Relaxed point defects in ScVO4 (I41/amd)

Each is one defect in a periodic cell, named by the atoms that it adds and removes. Nearby atoms may have rearranged, and its site needn't be the most stable one. Unless it was free, the lattice is the bulk crystal's, which may come from another functional.

One Sc vacancy (O48Sc11V12, charge -3), loosely relaxed in r2SCAN:
71
Lattice="6.78 -6.78 0 3.39 -3.39 9.1763 -3.39 -10.1699 3.0588" pbc="T T T"
V 3.39 -5.106 0.773
Sc -0.024 -1.733 0.762
O -0.019 -3.784 1.18
O 3.4 -10.448 1.678
O 3.422 -6.425 1.848
O 3.398 -3.796 1.872
V 0.027 -5.097 2.309
Sc 3.4 -8.532 2.352
O -1.304 -8.506 2.729
O 1.319 -8.463 2.735
O 5.499 -8.491 2.715
O 1.349 -1.732 2.743
O -1.382 -11.879 3.351
O 1.197 -11.875 3.43
O 5.588 -11.862 3.44
O 1.385 -5.088 3.355
V 0.006 -8.477 3.823
V 6.808 -8.473 3.815
Sc 3.429 -5.062 3.828
O 3.398 -14.064 4.204
O 3.408 -9.674 4.217
O 3.4 -16.642 4.301
O 3.416 -7.097 4.286
O -0.013 -9.787 4.915
O 6.791 -9.766 4.931
O 0.021 -7.165 4.913
O 6.786 -7.14 4.881
V 3.404 -15.278 5.339
Sc 0.065 -11.869 5.295
Sc 6.733 -11.861 5.301
V 3.402 -8.45 5.342
O 2.064 -5.069 5.796
O 4.708 -5.062 5.806
O 1.981 -11.881 5.963
O 4.811 -11.852 5.976
O 4.729 -15.221 6.44
O 2.069 -8.489 6.436
O 2.088 -15.223 6.462
O 4.716 -8.479 6.467
V 3.393 -11.858 6.876
Sc 0.007 -8.471 6.917
Sc 6.772 -8.467 6.883
V 3.376 -5.064 6.881
O -0.04 -13.19 7.347
O 6.833 -13.178 7.334
O -0.043 -10.541 7.333
O 6.821 -10.524 7.341
O 3.4 -13.164 8.012
O 3.372 -10.546 8
O 3.364 -6.394 7.961
O 3.369 -3.75 7.964
Sc 3.416 -15.218 8.409
V -0.012 -11.861 8.415
V 6.779 -11.853 8.409
Sc 3.36 -8.492 8.413
O 5.472 -15.242 8.818
O 1.309 -8.487 8.817
O 8.079 -8.486 8.842
O 5.451 -8.483 8.877
O 5.438 -18.674 9.48
O 1.313 -11.904 9.491
O 5.455 -11.81 9.483
O 8.104 -11.815 9.483
V 6.781 -15.254 9.948
Sc 3.387 -11.873 9.907
O 3.404 -16.58 10.358
O 3.415 -13.935 10.379
O 3.364 -9.816 10.389
O 6.768 -16.668 10.854
Sc 6.782 -18.591 11.52
V 3.365 -15.263 11.48

One Sc vacancy (O48Sc11V12, charge -2, atomic moments summing to 0.8 μB), loosely relaxed in r2SCAN:
71
Lattice="6.78 -6.78 0 3.39 -3.39 9.1763 -3.39 -10.1699 3.0588" pbc="T T T"
V 3.395 -5.103 0.771
Sc -0.021 -1.734 0.766
O -0.027 -3.788 1.176
O 3.393 -10.453 1.689
O 3.428 -6.421 1.848
O 3.408 -3.795 1.871
V 0.022 -5.096 2.313
Sc 3.401 -8.501 2.362
O -1.304 -8.507 2.732
O 1.317 -8.462 2.73
O 5.496 -8.495 2.717
O 1.344 -1.734 2.743
O 1.387 -5.085 3.348
O -1.377 -11.882 3.354
O 1.206 -11.882 3.432
O 5.587 -11.862 3.453
V 0.007 -8.478 3.823
V 6.805 -8.475 3.818
Sc 3.433 -5.064 3.824
O 3.386 -14.057 4.197
O 3.405 -9.678 4.209
O 3.394 -16.639 4.303
O 3.417 -7.1 4.287
O -0.011 -9.788 4.915
O 6.794 -9.765 4.937
O 0.027 -7.168 4.917
O 6.786 -7.141 4.88
V 3.402 -15.271 5.336
Sc 0.03 -11.872 5.284
Sc 6.764 -11.861 5.29
V 3.404 -8.455 5.34
O 2.069 -5.064 5.791
O 4.708 -5.057 5.808
O 1.983 -11.862 5.952
O 4.807 -11.857 5.965
O 4.73 -15.214 6.433
O 2.073 -8.493 6.436
O 2.095 -15.218 6.471
O 4.714 -8.484 6.472
V 3.392 -11.857 6.89
Sc 0.009 -8.468 6.886
Sc 6.771 -8.464 6.883
V 3.377 -5.066 6.881
O -0.024 -13.18 7.336
O 6.819 -13.177 7.328
O -0.03 -10.538 7.331
O 6.808 -10.531 7.339
O 3.394 -13.162 8.009
O 3.375 -10.545 7.998
O 3.362 -6.395 7.958
O 3.364 -3.756 7.971
Sc 3.401 -15.231 8.409
V -0.009 -11.859 8.413
V 6.776 -11.856 8.41
Sc 3.377 -8.476 8.413
O 5.47 -15.246 8.822
O 1.306 -8.482 8.819
O 8.077 -8.49 8.831
O 5.453 -8.481 8.881
O 5.445 -18.663 9.48
O 1.311 -11.892 9.5
O 5.451 -11.823 9.484
O 8.096 -11.834 9.492
V 6.776 -15.253 9.934
Sc 3.386 -11.873 9.936
O 3.406 -16.577 10.353
O 3.417 -13.936 10.383
O 3.357 -9.814 10.393
O 6.781 -16.669 10.862
Sc 6.78 -18.626 11.533
V 3.37 -15.265 11.48

One V vacancy (O48Sc12V11, charge -5), relaxed in r2SCAN:
71
Lattice="6.78 -6.78 0 3.39 -3.39 9.1763 -3.39 -10.1699 3.0588" pbc="T T T"
Sc -0.001 -1.569 0.748
V 3.375 -5.102 0.767
O -0.008 -3.786 1.194
O 3.358 -10.53 1.836
O 3.325 -6.445 1.816
O 3.335 -3.76 1.811
Sc 3.402 -8.496 2.314
V 0.015 -5.094 2.283
O -1.279 -8.423 2.71
O 5.445 -8.567 2.751
O 1.344 -8.44 2.756
O 1.342 -1.765 2.79
Sc 3.387 -15.26 3.1
O -1.302 -11.866 3.427
O 1.295 -11.871 3.424
O 5.496 -11.869 3.394
O 1.326 -5.078 3.362
Sc 3.386 -12.012 3.816
V 0.014 -8.466 3.826
V 6.773 -8.486 3.82
Sc 3.535 -5.081 3.83
O 3.4 -7.193 4.249
O 3.385 -16.732 4.333
O 3.397 -13.796 4.337
O 3.392 -9.805 4.286
O 0.065 -9.812 4.859
O 6.74 -9.812 4.895
O 6.72 -7.192 4.934
O 0.086 -7.135 4.893
Sc 6.801 -11.872 5.331
Sc 0.009 -11.871 5.352
V 3.4 -8.491 5.362
O 2.067 -11.811 5.835
O 4.755 -11.803 5.837
O 2.058 -5.057 5.807
O 4.725 -5.059 5.818
O 1.931 -15.265 6.37
O 4.865 -15.247 6.375
O 2.089 -8.463 6.446
O 4.714 -8.472 6.466
V 3.408 -11.849 6.88
Sc -0.128 -8.476 6.897
Sc 6.808 -8.43 6.882
V 3.407 -5.048 6.879
O 0.013 -13.161 7.285
O 6.787 -13.142 7.317
O 0.006 -10.565 7.273
O 6.775 -10.52 7.329
Sc 3.394 -15.248 7.608
O 3.419 -10.508 7.934
O 3.407 -3.728 7.938
O 3.426 -13.135 8.01
O 3.391 -6.394 7.958
V -0.003 -11.858 8.396
V 6.753 -11.839 8.411
Sc 3.354 -8.436 8.41
O 8.055 -8.518 8.818
O 5.428 -15.275 8.883
O 1.314 -8.481 8.866
O 5.426 -8.509 8.887
O 5.372 -18.646 9.336
O 1.386 -11.833 9.36
O 5.431 -11.853 9.488
O 8.053 -11.865 9.51
V 6.745 -15.271 9.943
Sc 3.341 -11.895 9.94
O 3.392 -9.802 10.363
O 3.369 -16.644 10.526
O 3.399 -13.852 10.539
O 6.757 -16.587 11.008
V 3.385 -15.252 11.485

One V vacancy (O48Sc12V11, charge -4, atomic moments summing to 0.9 μB), relaxed in r2SCAN:
71
Lattice="6.78 -6.78 0 3.39 -3.39 9.1763 -3.39 -10.1699 3.0588" pbc="T T T"
V 3.368 -5.114 0.768
Sc 0.017 -1.591 0.762
O 0.005 -3.797 1.171
O 3.317 -10.553 1.807
O 3.31 -6.449 1.828
O 3.314 -3.772 1.815
Sc 3.4 -8.511 2.294
V -0.002 -5.088 2.286
O -1.266 -8.471 2.678
O 5.436 -8.572 2.761
O 1.347 -8.456 2.758
O 1.324 -1.77 2.771
Sc 3.404 -15.367 3.028
O -1.288 -11.854 3.42
O 5.469 -11.821 3.382
O 1.298 -5.062 3.384
O 1.312 -11.894 3.454
V 0.012 -8.463 3.812
V 6.767 -8.477 3.821
Sc 3.499 -5.07 3.818
Sc 3.399 -11.977 3.864
O 3.395 -16.733 4.34
O 3.379 -9.806 4.273
O 3.385 -7.183 4.269
O 3.617 -13.871 4.352
O 0.028 -9.781 4.891
O 6.744 -9.788 4.916
O 6.732 -7.165 4.913
O 0.064 -7.126 4.874
Sc 6.815 -11.852 5.336
Sc 0.002 -11.876 5.352
V 3.382 -8.489 5.361
O 2.093 -11.843 5.815
O 4.75 -11.809 5.836
O 2.08 -5.044 5.798
O 4.744 -5.047 5.817
O 4.779 -15.026 6.347
O 1.918 -15.237 6.365
O 4.706 -8.468 6.443
O 2.071 -8.46 6.461
Sc -0.119 -8.46 6.848
V 3.412 -11.839 6.896
Sc 6.805 -8.444 6.883
V 3.42 -5.043 6.875
O 6.829 -13.156 7.31
O 0.015 -13.145 7.279
O -0.021 -10.545 7.254
O 6.792 -10.537 7.328
Sc 3.287 -15.22 7.673
O 3.418 -10.495 7.935
O 3.396 -6.39 7.945
O 3.418 -3.728 7.947
O 3.403 -13.115 8.035
V 6.774 -11.857 8.411
V -0.01 -11.837 8.388
Sc 3.352 -8.429 8.423
O 5.454 -15.327 8.792
O 8.069 -8.528 8.844
O 1.311 -8.523 8.919
O 5.435 -8.525 8.864
O 5.379 -18.639 9.348
O 1.375 -11.803 9.355
O 5.443 -11.865 9.479
O 8.066 -11.872 9.52
V 6.714 -15.315 9.949
Sc 3.345 -11.905 9.943
O 3.396 -9.812 10.392
O 3.384 -16.655 10.531
O 3.446 -13.881 10.526
O 6.7 -16.585 11.095
V 3.411 -15.267 11.491

One interstitial Sc atom (O48Sc13V12, charge +2, atomic moments summing to 0.9 μB), loosely relaxed in r2SCAN:
73
Lattice="6.78 -6.78 0 3.39 -3.39 9.1763 -3.39 -10.1699 3.0588" pbc="T T T"
Sc -0.315 -1.823 0.599
V 3.354 -5.105 0.774
O -0.048 -3.796 1.147
O 3.258 -10.519 1.854
O 3.433 -6.404 1.876
O 3.411 -3.796 1.896
V -0.079 -5.076 2.294
Sc 3.532 -8.462 2.389
O 1.413 -8.38 2.535
O 5.622 -8.523 2.704
O -1.252 -8.651 3.031
O -1.528 -11.673 3.339
O 1.289 -5.045 3.303
O 1.18 -11.903 3.432
O 5.439 -11.798 3.455
Sc 3.325 -11.82 3.697
V 0.276 -8.392 3.788
V 6.899 -8.43 3.843
Sc 3.361 -5.092 3.827
O 3.363 -13.862 4.087
O 3.149 -16.52 4.208
O 3.436 -9.761 4.265
O 3.464 -7.166 4.282
Sc -1.745 -10.032 4.673
O 0.292 -9.763 4.894
O 6.878 -9.739 4.898
O 6.734 -7.154 4.943
O 0.202 -7.098 4.853
Sc 6.847 -11.809 5.309
V 3.155 -15.022 5.356
V 3.443 -8.471 5.395
Sc 0.324 -12.029 5.54
O 2.126 -5.054 5.645
O 2.307 -11.915 5.684
O -1.833 -11.686 5.903
O 4.89 -11.792 5.995
O 4.733 -5.05 5.979
O 4.799 -15.402 6.142
O 2.112 -8.455 6.459
O 4.726 -8.497 6.516
O 2.046 -15.228 6.658
V 3.502 -11.84 6.933
Sc 6.799 -8.454 6.896
Sc 0.021 -8.431 6.91
V 3.316 -5.051 6.877
O 6.868 -13.157 7.253
O 0.226 -10.559 7.344
O 6.94 -10.512 7.273
O 0.16 -13.162 7.376
O 3.348 -13.199 7.953
O 3.227 -10.543 8.013
O 3.215 -6.382 7.967
O 3.178 -3.755 7.969
V 6.716 -11.836 8.319
Sc 3.337 -8.472 8.416
Sc 3.337 -15.247 8.467
V 0.086 -11.833 8.473
O 5.436 -15.231 8.703
O 8.011 -8.424 8.795
O 5.398 -8.527 8.927
O 1.259 -8.397 8.852
O 5.286 -11.787 9.18
O 5.476 -18.544 9.441
O 7.874 -11.894 9.609
O 1.283 -11.896 9.711
V 6.69 -15.19 9.885
Sc 3.366 -11.863 9.895
O 3.323 -16.549 10.427
O 3.46 -13.941 10.403
O 3.242 -9.834 10.462
O 6.706 -16.515 10.947
Sc 6.688 -18.592 11.481
V 3.277 -15.232 11.495

One interstitial V atom (O48Sc12V13, charge +5), loosely relaxed in r2SCAN:
73
Lattice="6.78 -6.78 0 3.39 -3.39 9.1763 -3.39 -10.1699 3.0588" pbc="T T T"
Sc -0.341 -1.923 0.551
V 3.348 -5.096 0.777
O 0.013 -3.837 1.108
O 3.262 -10.525 1.848
O 3.425 -6.378 1.893
O 3.323 -3.76 1.871
V -0.058 -5.099 2.285
Sc 3.476 -8.452 2.353
O 1.317 -8.412 2.58
O 5.611 -8.525 2.713
O -1.43 -8.763 3.201
O 1.282 -5.035 3.332
O 1.205 -11.863 3.406
O 5.454 -11.78 3.427
O -1.531 -11.503 3.409
Sc 3.378 -11.776 3.736
V 0.18 -8.393 3.796
Sc 3.315 -5.097 3.82
V 6.848 -8.365 3.862
O 3.276 -13.904 4.239
O 3.404 -9.727 4.215
O 3.311 -16.637 4.335
O 3.463 -7.147 4.261
V -1.681 -10.175 4.607
O 0.174 -7.094 4.809
O 0.094 -9.853 4.901
O 6.91 -9.667 4.908
O 6.673 -7.065 4.901
Sc 6.843 -11.772 5.284
V 3.259 -15.138 5.356
V 3.43 -8.453 5.361
Sc 0.354 -12.068 5.608
O 2.297 -11.853 5.665
O 2.112 -5.063 5.664
O 4.862 -11.792 5.884
O -1.838 -11.446 5.861
O 4.714 -5 5.898
O 4.848 -15.478 5.999
O 2.093 -8.472 6.437
O 2.097 -15.107 6.543
O 4.723 -8.484 6.469
V 3.522 -11.837 6.883
V 3.327 -5.033 6.856
Sc 6.771 -8.493 6.952
Sc 0.109 -8.447 7.032
O 6.81 -13.177 7.241
O 6.901 -10.542 7.256
O 0.097 -13.169 7.378
O 0.243 -10.584 7.353
O 3.42 -13.193 7.925
O 3.284 -6.385 7.929
O 3.306 -10.557 7.998
O 3.183 -3.773 8.007
V 6.725 -11.858 8.322
Sc 3.373 -8.48 8.379
V 0.073 -11.845 8.488
Sc 3.332 -15.194 8.561
O 5.455 -15.283 8.727
O 5.442 -8.546 8.858
O 8.053 -8.457 8.85
O 1.275 -8.416 8.879
O 5.352 -11.803 9.276
O 5.475 -18.515 9.482
O 7.896 -11.892 9.608
O 1.287 -11.915 9.707
Sc 3.405 -11.832 9.793
V 6.705 -15.22 9.93
O 3.312 -16.521 10.448
O 3.453 -13.927 10.404
O 3.253 -9.882 10.496
O 6.75 -16.512 11.052
Sc 6.667 -18.585 11.381
V 3.318 -15.207 11.495

One interstitial V atom (O48Sc12V13, charge +4, atomic moments summing to 0.9 μB), loosely relaxed in r2SCAN:
73
Lattice="6.78 -6.78 0 3.39 -3.39 9.1763 -3.39 -10.1699 3.0588" pbc="T T T"
Sc -0.269 -1.881 0.563
V 3.348 -5.098 0.77
O -0.013 -3.832 1.115
O 3.269 -10.535 1.844
O 3.424 -6.388 1.877
O 3.34 -3.775 1.874
Sc 3.485 -8.46 2.34
V -0.067 -5.099 2.284
O 1.333 -8.423 2.566
O 5.604 -8.514 2.727
O -1.422 -8.76 3.225
O 1.281 -5.036 3.321
O 1.215 -11.888 3.418
O 5.447 -11.792 3.432
O -1.499 -11.561 3.434
Sc 3.359 -11.785 3.737
V 0.206 -8.414 3.805
Sc 3.319 -5.082 3.817
V 6.85 -8.365 3.868
O 3.259 -13.903 4.236
O 3.413 -9.735 4.216
O 3.227 -16.617 4.293
O 3.464 -7.148 4.257
V -1.711 -10.067 4.689
O 0.193 -7.101 4.815
O 0.18 -9.819 4.908
O 6.923 -9.686 4.891
O 6.684 -7.081 4.942
V 3.232 -15.151 5.342
Sc 6.831 -11.786 5.286
V 3.441 -8.455 5.357
Sc 0.31 -12.027 5.535
O 2.273 -11.853 5.684
O 2.102 -5.068 5.66
O 4.848 -11.814 5.889
O -1.86 -11.442 5.877
O 4.693 -5.001 5.865
O 4.846 -15.459 6.021
O 2.12 -8.461 6.45
O 2.081 -15.142 6.542
O 4.735 -8.493 6.462
V 3.324 -5.044 6.847
V 3.504 -11.848 6.889
Sc 6.787 -8.464 6.941
Sc 0.118 -8.443 6.992
O 6.829 -13.167 7.238
O 0.093 -13.151 7.347
O 6.897 -10.531 7.254
O 0.237 -10.562 7.363
O 3.402 -13.202 7.936
O 3.299 -6.383 7.934
O 3.313 -10.562 8.002
O 3.197 -3.771 7.978
V 6.747 -11.851 8.323
Sc 3.367 -8.475 8.379
V 0.084 -11.843 8.473
Sc 3.328 -15.202 8.598
O 5.453 -15.277 8.723
O 8.041 -8.446 8.824
O 5.427 -8.544 8.872
O 1.273 -8.419 8.866
O 5.365 -11.818 9.265
O 5.486 -18.525 9.473
O 7.931 -11.896 9.594
O 1.295 -11.917 9.701
Sc 3.414 -11.846 9.807
V 6.704 -15.229 9.92
O 3.433 -13.924 10.415
O 3.263 -16.512 10.47
O 3.249 -9.884 10.496
O 6.749 -16.523 11.038
Sc 6.676 -18.606 11.395
V 3.289 -15.196 11.536

O in place of one Sc atom (O49Sc11V12, charge +1, atomic moments summing to 1.7 μB), loosely relaxed in r2SCAN:
72
Lattice="6.78 -6.78 0 3.39 -3.39 9.1763 -3.39 -10.1699 3.0588" pbc="T T T"
V 3.364 -5.1 0.77
Sc 0.014 -1.697 0.765
O -0.053 -3.735 1.19
O 3.262 -10.454 1.673
O 3.393 -6.407 1.86
O 3.384 -3.803 1.894
V -0.04 -5.057 2.308
Sc 3.364 -8.465 2.36
O 1.287 -1.667 2.646
O 1.246 -8.419 2.692
O 5.465 -8.439 2.73
O -1.397 -8.441 2.794
O -1.188 -11.915 3.339
O 1.314 -5.08 3.377
O 5.53 -11.863 3.458
O 1.441 -12.183 3.628
O 2.816 -12.438 3.813
V -0.033 -8.493 3.823
V 6.782 -8.455 3.8
Sc 3.337 -5.101 3.818
O 3.052 -13.822 4.012
O 3.352 -9.703 4.187
O 3.334 -16.445 4.307
O 3.396 -7.123 4.281
O 0.029 -9.853 4.861
O 6.809 -9.751 4.913
O 0.041 -7.209 4.947
O 6.811 -7.127 4.87
V 3.33 -15.112 5.338
Sc 6.803 -11.86 5.278
V 3.399 -8.487 5.329
Sc -0.04 -11.899 5.451
O 2.102 -5.057 5.789
O 4.733 -5.029 5.819
O 4.802 -11.998 5.964
O 2.013 -11.964 6.051
O 4.69 -15.118 6.311
O 4.724 -8.512 6.44
O 2.096 -15.205 6.48
O 2.091 -8.526 6.452
Sc 0.059 -8.455 6.827
Sc 6.744 -8.521 6.873
V 3.407 -5.071 6.89
V 3.448 -11.884 6.985
O -0.04 -13.165 7.321
O 6.819 -13.173 7.321
O -0.036 -10.548 7.305
O 6.807 -10.549 7.313
O 3.432 -10.55 8.029
O 3.427 -6.394 7.953
O 3.421 -3.791 8.047
O 3.424 -13.173 8.111
Sc 3.372 -15.265 8.403
V 0.005 -11.851 8.412
V 6.807 -11.849 8.414
Sc 3.385 -8.46 8.406
O 5.458 -15.222 8.712
O 8.041 -8.487 8.809
O 1.303 -8.437 8.789
O 5.44 -8.462 8.866
O 5.47 -18.664 9.502
O 1.311 -11.896 9.514
O 5.48 -11.826 9.503
O 8.127 -11.831 9.485
V 6.751 -15.194 9.834
Sc 3.409 -11.794 9.988
O 3.423 -16.542 10.332
O 3.3 -9.763 10.373
O 3.52 -13.949 10.513
O 6.665 -16.63 10.774
Sc 6.729 -18.683 11.373
V 3.53 -15.313 11.478

O in place of one Sc atom (O49Sc11V12, charge -1), loosely relaxed in r2SCAN:
72
Lattice="6.78 -6.78 0 3.39 -3.39 9.1763 -3.39 -10.1699 3.0588" pbc="T T T"
V 3.347 -5.104 0.789
Sc 0 -1.653 0.755
O -0.086 -3.796 1.178
O 3.347 -6.385 1.944
O 3.333 -3.788 1.866
Sc 3.423 -8.503 2.177
V -0.189 -5.029 2.325
O -1.283 -8.526 2.704
O 5.515 -8.485 2.688
O 1.351 -1.72 2.723
O 1.365 -8.508 2.776
O -1.382 -11.887 3.334
O 1.162 -5.041 3.335
O 1.205 -11.859 3.449
O 5.312 -11.573 3.655
O 3.914 -11.342 3.826
V 0.01 -8.458 3.82
V 6.82 -8.464 3.804
Sc 3.38 -5.12 3.82
O 3.68 -9.944 3.996
O 3.375 -14.022 4.205
O 3.391 -16.589 4.259
O 3.449 -7.314 4.3
O -0.046 -9.748 4.943
O 6.806 -9.748 4.945
O -0.032 -7.103 4.86
O 6.78 -7.147 4.883
V 3.36 -15.242 5.331
Sc 0.082 -11.857 5.322
V 3.46 -8.657 5.322
Sc 6.773 -11.831 5.464
O 2.103 -5.144 5.696
O 4.704 -5.147 5.812
O 2.037 -11.818 5.959
O 4.86 -11.819 6.159
O 2.095 -8.636 6.298
O 4.688 -15.185 6.427
O 2.034 -15.228 6.454
O 4.693 -8.54 6.468
Sc -0.053 -8.514 6.875
Sc 6.836 -8.458 6.876
V 3.371 -5.114 6.867
V 3.385 -11.862 6.966
O -0.032 -13.238 7.342
O 6.89 -13.19 7.331
O -0.036 -10.591 7.308
O 6.893 -10.545 7.327
O 3.325 -6.442 7.942
O 3.355 -3.793 7.945
O 3.359 -13.189 8.056
O 3.35 -10.556 8.106
Sc 3.394 -15.244 8.408
V 0.003 -11.903 8.405
V 6.781 -11.862 8.407
Sc 3.343 -8.508 8.413
O 1.297 -8.533 8.711
O 5.453 -15.326 8.763
O 5.405 -8.515 8.904
O 8.043 -8.496 8.859
O 5.472 -18.666 9.509
O 1.314 -11.928 9.491
O 5.459 -11.755 9.492
O 8.091 -11.752 9.497
V 6.775 -15.284 9.859
Sc 3.369 -11.92 9.951
O 3.413 -16.608 10.37
O 3.442 -13.961 10.381
O 3.217 -9.783 10.524
O 6.809 -13.805 10.662
O 6.847 -16.625 10.873
Sc 6.767 -18.592 11.502
V 3.38 -15.282 11.486

O in place of one Sc atom (O49Sc11V12, charge -3), loosely relaxed in r2SCAN:
72
Lattice="6.78 -6.78 0 3.39 -3.39 9.1763 -3.39 -10.1699 3.0588" pbc="T T T"
V 3.396 -5.064 0.755
Sc -0.054 -1.763 0.767
O -0.057 -3.817 1.165
O 3.394 -10.383 1.604
O 3.47 -6.397 1.799
O 3.397 -3.796 1.899
Sc 3.4 -8.451 2.236
V 0.046 -5.141 2.287
O -1.292 -8.511 2.735
O 1.342 -8.484 2.73
O 5.475 -8.542 2.709
O 1.325 -1.771 2.713
O -1.465 -11.887 3.277
O 1.431 -5.121 3.283
O 1.109 -11.987 3.453
O 5.646 -11.959 3.453
V 0.027 -8.506 3.819
V 6.794 -8.509 3.798
Sc 3.444 -5.073 3.826
O 3.361 -11.053 4.134
O 3.403 -14.072 4.213
O 3.428 -9.729 4.248
O 3.432 -7.134 4.177
O 3.381 -16.657 4.299
O 6.779 -7.167 4.848
O 0.016 -9.828 4.891
O 6.777 -9.797 4.92
O 0.062 -7.212 4.933
V 3.41 -15.295 5.336
Sc 0.063 -11.895 5.34
Sc 6.746 -11.904 5.306
V 3.406 -8.397 5.351
O 2.075 -5.119 5.749
O 4.702 -5.087 5.819
O 1.933 -12.046 6.069
O 4.882 -11.991 6.075
O 4.749 -15.241 6.419
O 2.075 -8.496 6.438
O 2.109 -15.223 6.485
O 4.717 -8.46 6.476
V 3.402 -11.917 6.883
Sc 0.012 -8.484 6.923
Sc 6.775 -8.461 6.872
V 3.354 -5.068 6.879
O -0.048 -10.565 7.3
O 6.853 -10.526 7.315
O -0.098 -13.214 7.386
O 6.893 -13.195 7.355
O 3.369 -10.558 7.941
O 3.312 -3.73 7.925
O 3.306 -6.396 7.96
O 3.412 -13.179 8.074
Sc 3.41 -15.246 8.408
V -0.014 -11.862 8.414
V 6.777 -11.844 8.388
Sc 3.347 -8.507 8.413
O 5.466 -15.262 8.807
O 1.298 -8.527 8.814
O 8.075 -8.434 8.812
O 5.448 -8.46 8.875
O 5.434 -18.623 9.468
O 1.3 -11.886 9.512
O 5.454 -11.761 9.468
O 8.082 -11.768 9.488
V 6.768 -15.234 9.946
Sc 3.382 -11.901 9.904
O 3.38 -16.578 10.302
O 3.439 -13.934 10.418
O 3.375 -9.847 10.35
O 6.76 -16.616 10.9
Sc 6.787 -18.564 11.502
V 3.318 -15.293 11.47

O in place of one Sc atom (O49Sc11V12, charge -5), loosely relaxed in r2SCAN:
72
Lattice="6.78 -6.78 0 3.39 -3.39 9.1763 -3.39 -10.1699 3.0588" pbc="T T T"
V 3.42 -5.078 0.749
Sc -0.125 -1.809 0.692
O -0.121 -3.855 1.097
O 3.438 -10.48 1.661
O 3.531 -6.402 1.82
O 3.504 -3.77 1.863
Sc 3.407 -8.534 2.197
V -0.002 -5.12 2.285
O 1.35 -1.883 2.619
O -1.323 -8.585 2.718
O 5.489 -8.612 2.715
O 1.341 -8.441 2.728
O -1.508 -11.91 3.136
O 1.465 -5.114 3.132
O 1.098 -11.863 3.468
O 5.651 -11.834 3.533
V 6.848 -8.509 3.736
V 0.004 -8.483 3.776
Sc 3.441 -5.019 3.782
O 3.363 -14.31 4.012
O 3.444 -9.568 4.122
O 3.466 -6.996 4.342
O 3.397 -16.861 4.531
O 6.827 -7.141 4.77
O 0.021 -9.784 4.894
O 6.843 -9.753 4.928
O 0.011 -7.163 4.878
O 3.333 -12.04 5.144
V 3.403 -15.355 5.299
V 3.457 -8.405 5.301
Sc 0.101 -11.858 5.351
Sc 6.715 -11.863 5.359
O 2.059 -5.072 5.694
O 4.699 -4.969 5.831
O 4.751 -15.134 6.347
O 2.103 -8.531 6.368
O 4.776 -8.489 6.433
O 2.111 -15.189 6.466
V 3.4 -11.878 6.748
O 5.26 -11.814 6.701
O 1.505 -11.756 6.75
Sc 0.026 -8.452 6.842
Sc 6.898 -8.444 6.783
V 3.323 -5.049 6.844
O 7.131 -13.218 7.347
O -0.436 -10.439 7.336
O -0.328 -13.227 7.362
O 7.123 -10.42 7.41
O 3.303 -6.421 7.857
O 3.377 -13.192 7.97
O 3.413 -10.52 8
O 3.25 -3.778 7.995
V 0.069 -11.811 8.233
V 6.713 -11.831 8.277
Sc 3.357 -8.556 8.346
Sc 3.396 -15.179 8.355
O 1.29 -8.582 8.74
O 5.445 -15.123 8.772
O 8.06 -8.404 8.767
O 5.417 -8.465 8.953
O 5.543 -18.628 9.443
O 1.297 -11.876 9.476
O 8.006 -11.857 9.495
O 5.464 -11.804 9.48
Sc 3.382 -11.871 9.757
V 6.764 -15.235 9.869
O 3.428 -16.558 10.277
O 3.43 -13.912 10.37
O 3.263 -9.88 10.449
O 6.707 -16.607 10.823
Sc 6.773 -18.578 11.273
V 3.327 -15.26 11.433

O in place of one Sc atom (O49Sc11V12, charge -2, atomic moments summing to 0.9 μB), loosely relaxed in r2SCAN:
72
Lattice="6.78 -6.78 0 3.39 -3.39 9.1763 -3.39 -10.1699 3.0588" pbc="T T T"
V 3.397 -5.093 0.778
Sc -0.027 -1.729 0.761
O -0.051 -3.801 1.181
O 3.444 -6.39 1.897
O 3.396 -3.788 1.868
Sc 3.395 -8.483 2.136
V 0.032 -5.105 2.325
O -1.287 -8.505 2.722
O 1.352 -8.475 2.741
O 5.454 -8.505 2.711
O 1.313 -1.748 2.712
O -1.418 -11.899 3.316
O 1.401 -5.102 3.344
O 1.157 -11.908 3.462
O 5.607 -11.894 3.468
V 0.023 -8.488 3.818
V 6.78 -8.485 3.796
Sc 3.435 -5.082 3.848
O 3.385 -11.104 4.045
O 3.425 -9.783 4.03
O 3.381 -14.052 4.209
O 3.382 -16.634 4.297
O 3.429 -7.188 4.336
O -0.007 -9.8 4.911
O 6.771 -9.779 4.91
O 0.036 -7.188 4.922
O 6.774 -7.164 4.876
V 3.383 -15.271 5.336
Sc 0.048 -11.881 5.34
Sc 6.753 -11.881 5.323
V 3.412 -8.511 5.375
O 2.084 -5.106 5.771
O 4.709 -5.097 5.819
O 1.964 -11.918 6.04
O 4.837 -11.878 6.052
O 4.718 -15.214 6.423
O 2.067 -8.553 6.363
O 2.084 -15.216 6.486
O 4.703 -8.522 6.456
V 3.396 -11.89 6.928
Sc -0.044 -8.494 6.897
Sc 6.82 -8.454 6.875
V 3.374 -5.097 6.89
O -0.065 -13.212 7.35
O 6.862 -13.192 7.324
O -0.068 -10.571 7.308
O 6.854 -10.528 7.292
O 3.37 -10.547 8.01
O 3.332 -6.441 7.951
O 3.355 -3.773 7.96
O 3.413 -13.184 8.069
Sc 3.403 -15.248 8.41
V -0.005 -11.878 8.407
V 6.777 -11.845 8.362
Sc 3.359 -8.515 8.51
O 5.461 -15.292 8.785
O 1.298 -8.541 8.758
O 8.076 -8.483 8.834
O 5.462 -8.491 8.879
O 5.456 -18.669 9.489
O 1.311 -11.904 9.494
O 8.086 -11.765 9.462
O 5.465 -11.748 9.463
V 6.777 -15.274 9.903
Sc 3.38 -11.889 9.925
O 3.403 -16.589 10.341
O 3.437 -13.937 10.415
O 3.365 -9.818 10.396
O 6.791 -13.802 10.715
O 6.776 -16.638 10.882
Sc 6.786 -18.586 11.505
V 3.35 -15.281 11.483
